Relaxed surfaces of Ge3P4 (P-43m)

Miller indices refer to the conventional cell with roughly a = 5.3 Å. A slab's termination, or an adsorbate's site, needn't be the most stable one. Unless it was free, the lattice is the bulk crystal's, which may come from another functional.

A (100) slab (12 Ge and 16 P atoms), relaxed in r2SCAN:
28
Lattice="7.3908 0 0 0 7.3908 0 0 0 24.3522" pbc="T T F"
Ge 3.695 0 6.697
P 1.742 0 8.063
P 5.649 0 8.063
P 2.569 3.695 8.125
P 4.821 3.695 8.125
Ge 1.985 1.827 9.519
Ge 5.405 1.827 9.519
Ge 1.985 5.564 9.519
Ge 5.405 5.564 9.519
P 0 1.729 10.799
P 0 5.662 10.799
P 3.695 1.988 11.107
P 3.695 5.403 11.107
Ge 0 3.695 12.047
Ge 3.695 0 12.305
P 1.988 3.695 13.246
P 5.403 3.695 13.246
P 1.729 0 13.554
P 5.662 0 13.554
Ge 1.827 1.985 14.833
Ge 5.564 1.985 14.833
Ge 1.827 5.405 14.833
Ge 5.564 5.405 14.833
P 3.695 2.569 16.227
P 3.695 4.821 16.227
P 0 1.742 16.289
P 0 5.649 16.289
Ge 0 3.695 17.656

A (100) slab with C added as an adsorbate (1 C, 12 Ge and 16 P atoms), relaxed in r2SCAN with the first 19 atoms held:
29
Lattice="7.3908 0 0 0 7.3908 0 0 0 24.3522" pbc="T T F"
Ge 3.695 0 5.447
P 1.742 0 6.813
P 5.649 0 6.813
P 2.569 3.695 6.875
P 4.821 3.695 6.875
Ge 1.985 1.827 8.269
Ge 5.405 1.827 8.269
Ge 1.985 5.564 8.269
Ge 5.405 5.564 8.269
P 0 1.729 9.549
P 0 5.662 9.549
P 3.695 1.988 9.857
P 3.695 5.403 9.857
Ge 0 3.695 10.797
Ge 3.695 0 11.055
P 1.988 3.695 11.996
P 5.403 3.695 11.996
P 1.729 0 12.304
P 5.662 0 12.304
Ge 1.925 1.959 13.569
Ge 5.523 1.965 13.576
Ge 1.926 5.431 13.57
Ge 5.521 5.425 13.577
P 0.028 1.628 15.011
P 3.711 2.562 15.025
P 3.71 4.818 15.024
P 0.028 5.763 15.01
C 0.258 0 15.427
Ge 0.048 3.697 16.611

A (100) slab (12 Ge and 16 P atoms), relaxed in r2SCAN with the first 19 atoms held:
28
Lattice="7.3908 0 0 0 7.3908 0 0 0 24.3522" pbc="T T F"
Ge 3.695 0 5.447
P 1.742 0 6.813
P 5.649 0 6.813
P 2.569 3.695 6.875
P 4.821 3.695 6.875
Ge 1.985 1.827 8.269
Ge 5.405 1.827 8.269
Ge 1.985 5.564 8.269
Ge 5.405 5.564 8.269
P 0 1.729 9.549
P 0 5.662 9.549
P 3.695 1.988 9.857
P 3.695 5.403 9.857
Ge 0 3.695 10.797
Ge 3.695 0 11.055
P 1.988 3.695 11.996
P 5.403 3.695 11.996
P 1.729 0 12.304
P 5.662 0 12.304
Ge 1.858 1.971 13.588
Ge 5.572 1.988 13.577
Ge 1.858 5.42 13.587
Ge 5.573 5.403 13.577
P 0.002 1.759 15.037
P 3.713 2.57 14.991
P 3.713 4.822 14.991
P 0.002 5.632 15.038
Ge 0.815 3.695 16.1

A (100) slab (12 Ge and 16 P atoms), relaxed in HSE06+D4 with the first 19 atoms held:
28
Lattice="7.3908 0 0 0 7.3908 0 0 0 24.3522" pbc="T T F"
Ge 3.695 0 5.447
P 1.742 0 6.813
P 5.649 0 6.813
P 2.569 3.695 6.875
P 4.821 3.695 6.875
Ge 1.985 1.827 8.269
Ge 5.405 1.827 8.269
Ge 1.985 5.564 8.269
Ge 5.405 5.564 8.269
P 0 1.729 9.549
P 0 5.662 9.549
P 3.695 1.988 9.857
P 3.695 5.403 9.857
Ge 0 3.695 10.797
Ge 3.695 0 11.055
P 1.988 3.695 11.996
P 5.403 3.695 11.996
P 1.729 0 12.304
P 5.662 0 12.304
Ge 1.857 1.969 13.557
Ge 5.569 1.987 13.555
Ge 1.857 5.422 13.557
Ge 5.57 5.404 13.555
P 3.709 2.569 14.939
P 3.709 4.823 14.939
P 0.003 1.755 15
P 0.003 5.636 15
Ge 0.788 3.695 16.084

A (100) slab with C added as an adsorbate (1 C, 12 Ge and 16 P atoms), relaxed in HSE06+D4 with the first 19 atoms held:
29
Lattice="7.3908 0 0 0 7.3908 0 0 0 24.3522" pbc="T T F"
Ge 3.695 0 5.447
P 1.742 0 6.813
P 5.649 0 6.813
P 2.569 3.695 6.875
P 4.821 3.695 6.875
Ge 1.985 1.827 8.269
Ge 5.405 1.827 8.269
Ge 1.985 5.564 8.269
Ge 5.405 5.564 8.269
P 0 1.729 9.549
P 0 5.662 9.549
P 3.695 1.988 9.857
P 3.695 5.403 9.857
Ge 0 3.695 10.797
Ge 3.695 0 11.055
P 1.988 3.695 11.996
P 5.403 3.695 11.996
P 1.729 0 12.304
P 5.662 0 12.304
Ge 1.921 1.959 13.539
Ge 5.507 1.965 13.549
Ge 1.922 5.432 13.54
Ge 5.507 5.425 13.55
P 0.023 1.637 14.934
P 0.023 5.752 14.934
P 3.698 2.566 14.976
P 3.699 4.815 14.975
C 0.294 7.39 15.301
Ge 0.085 3.692 16.542
